Relaxed structures: I4/mmm In(110) on Fm-3m Rh(100)

5 cells of In(110) on 8 of Rh(100), with [1-13] along [001]; the film is strained by +2.6% and +1.7% in the plane and −3.5% along its normal. The learned potential PET-MAD placed the film on the substrate, for up to three pairs of terminations. DFT then relaxed up to 6 Å on each side of the interface, with the rest of the substrate held and the rest of the film rigid, and the same atoms of each slab alone.

The interface (In25Rh56), relaxed in r2SCAN+rVV10:
81
Lattice="5.3662 5.3662 0 -5.3662 5.3662 0 0 0 35.84" pbc="T T F"
Rh -2.678 2.68 6.72
Rh 0.005 2.68 6.72
Rh -5.361 5.363 6.72
Rh -2.678 5.363 6.72
Rh 0.005 5.363 6.72
Rh 2.688 5.363 6.72
Rh -2.678 8.046 6.72
Rh 0.005 8.046 6.72
Rh -1.34 1.339 8.528
Rh -4.023 4.023 8.528
Rh -1.34 4.022 8.528
Rh 1.343 4.023 8.528
Rh -4.023 6.706 8.528
Rh -1.34 6.706 8.528
Rh 1.343 6.706 8.528
Rh -1.34 9.389 8.528
Rh 0.001 0 10.422
Rh -2.683 2.683 10.422
Rh 0.001 2.683 10.422
Rh 2.684 2.683 10.422
Rh -2.683 5.366 10.422
Rh 0.001 5.366 10.422
Rh 2.684 5.366 10.422
Rh 0.001 8.049 10.422
Rh -1.342 1.342 12.316
Rh 1.342 1.342 12.316
Rh -4.025 4.025 12.316
Rh -1.342 4.025 12.316
Rh 1.342 4.025 12.316
Rh 4.025 4.025 12.316
Rh -1.342 6.708 12.316
Rh 1.342 6.708 12.316
Rh -2.687 2.687 14.209
Rh 0.002 2.689 14.208
Rh -5.363 5.367 14.208
Rh -2.682 5.373 14.213
Rh -0.004 5.37 14.212
Rh 2.682 5.365 14.209
Rh -0.002 8.047 14.212
Rh -2.678 8.05 14.213
Rh -1.34 1.346 16.085
Rh -4.023 4.03 16.101
Rh 1.34 4.029 16.102
Rh -1.34 4.051 16.093
Rh -4.004 6.712 16.093
Rh 1.319 6.712 16.092
Rh -1.341 9.373 16.092
Rh -1.342 6.711 16.15
Rh 0.003 0.01 17.898
Rh -2.685 2.685 17.895
Rh -0.004 2.69 17.901
Rh 2.687 5.369 17.893
Rh 2.662 2.708 18.014
Rh -2.704 5.351 18.017
Rh 0.024 5.351 18.015
Rh 0.021 8.079 18.012
In 4.056 4.346 19.948
In 1.667 6.679 19.945
In 1.025 1.395 19.96
In -1.392 3.716 19.951
In -1.328 6.711 20.007
In 3.998 6.515 22.309
In 2.837 3.205 22.445
In -3.45 5.317 22.43
In -0.208 4.379 22.566
In 0.709 7.64 22.564
In 0.765 2.258 24.888
In -2.455 3.331 24.888
In 1.838 5.478 24.888
In -1.381 6.551 24.888
In -0.308 9.771 24.888
In 2.913 3.326 27.141
In -0.307 4.399 27.141
In -3.527 5.472 27.141
In 3.986 6.546 27.141
In 0.766 7.619 27.141
In 0.766 2.257 29.395
In -2.454 3.33 29.395
In 1.84 5.476 29.395
In -1.38 6.55 29.395
In -0.307 9.769 29.395

The strained slab of I4/mmm In(110) alone (In25), relaxed in r2SCAN+rVV10:
25
Lattice="5.3662 5.3662 0 -5.3662 5.3662 0 0 0 22.4" pbc="T T F"
In 0.781 2.277 6.488
In -2.429 3.345 6.493
In 1.855 5.511 6.493
In -1.365 6.581 6.482
In -0.302 9.798 6.498
In 2.919 3.36 8.879
In -0.293 4.439 8.871
In -3.507 5.505 8.868
In 4.002 6.583 8.893
In 0.775 7.658 8.879
In 0.776 2.316 11.216
In -2.444 3.389 11.216
In 1.849 5.535 11.216
In -1.371 6.608 11.216
In -0.297 9.828 11.216
In 2.923 3.383 13.469
In -0.296 4.457 13.469
In -3.516 5.53 13.469
In 3.997 6.603 13.469
In 0.777 7.676 13.469
In 0.777 2.314 15.723
In -2.443 3.387 15.723
In 1.85 5.534 15.723
In -1.369 6.607 15.723
In -0.296 9.827 15.723
